Relaxed structures: Pm-3m HoRh(111) on I4/mmm SnF4(001)

5 cells of HoRh(111) on 6 of SnF4(001), with [1-21] along [100]; the film is strained by +2.2% and −1.6% in the plane and −0.1% along its normal. The learned potential PET-MAD placed the film on the substrate, for up to three pairs of terminations. DFT then relaxed up to 6 Å on each side of the interface, with the rest of the substrate held and the rest of the film rigid, and the same atoms of each slab alone.

The strained slab of Pm-3m HoRh(111) alone (30 Ho and 30 Rh atoms), relaxed in r2SCAN+rVV10:
60
Lattice="-8.1294 0 0 -4.0647 -12.1941 0 0 0 24" pbc="T T F"
Ho -10.111 -10.46 6.942
Ho -6.047 -8.022 6.942
Ho -1.982 -5.583 6.942
Ho -6.047 -3.144 6.942
Ho -1.982 -0.705 6.942
Rh -7.441 -10.461 7.946
Rh -3.376 -8.022 7.946
Rh -7.441 -5.583 7.946
Rh -3.376 -3.145 7.946
Rh -7.441 -0.706 7.946
Ho -4.719 -10.461 8.828
Ho -8.784 -8.023 8.828
Ho -4.719 -5.584 8.828
Ho -8.784 -3.145 8.828
Ho -4.719 -0.706 8.828
Rh -10.143 -10.461 9.74
Rh -6.078 -8.022 9.74
Rh -2.014 -5.584 9.74
Rh -6.078 -3.145 9.74
Rh -2.014 -0.706 9.74
Ho -7.435 -10.467 10.764
Ho -3.37 -8.028 10.764
Ho -7.435 -5.589 10.764
Ho -3.37 -3.151 10.764
Ho -7.435 -0.712 10.764
Rh -4.724 -10.471 11.702
Rh -8.789 -8.032 11.702
Rh -4.724 -5.593 11.702
Rh -8.789 -3.154 11.702
Rh -4.724 -0.715 11.702
Ho -10.14 -10.474 12.704
Ho -6.076 -8.036 12.704
Ho -2.011 -5.597 12.704
Ho -6.076 -3.158 12.704
Ho -2.011 -0.719 12.704
Rh -7.435 -10.476 13.69
Rh -3.37 -8.037 13.69
Rh -7.435 -5.598 13.69
Rh -3.37 -3.16 13.69
Rh -7.435 -0.721 13.69
Ho -4.721 -10.476 14.617
Ho -8.786 -8.037 14.617
Ho -4.721 -5.599 14.617
Ho -8.786 -3.16 14.617
Ho -4.721 -0.721 14.617
Rh -10.125 -10.477 15.644
Rh -6.061 -8.038 15.644
Rh -1.996 -5.599 15.644
Rh -6.061 -3.16 15.644
Rh -1.996 -0.722 15.644
Ho -7.427 -10.48 16.765
Ho -3.362 -8.041 16.765
Ho -7.427 -5.602 16.765
Ho -3.362 -3.163 16.765
Ho -7.426 -0.725 16.765
Rh -4.634 -10.488 17.205
Rh -8.699 -8.049 17.205
Rh -4.634 -5.61 17.205
Rh -8.699 -3.171 17.205
Rh -4.634 -0.732 17.205
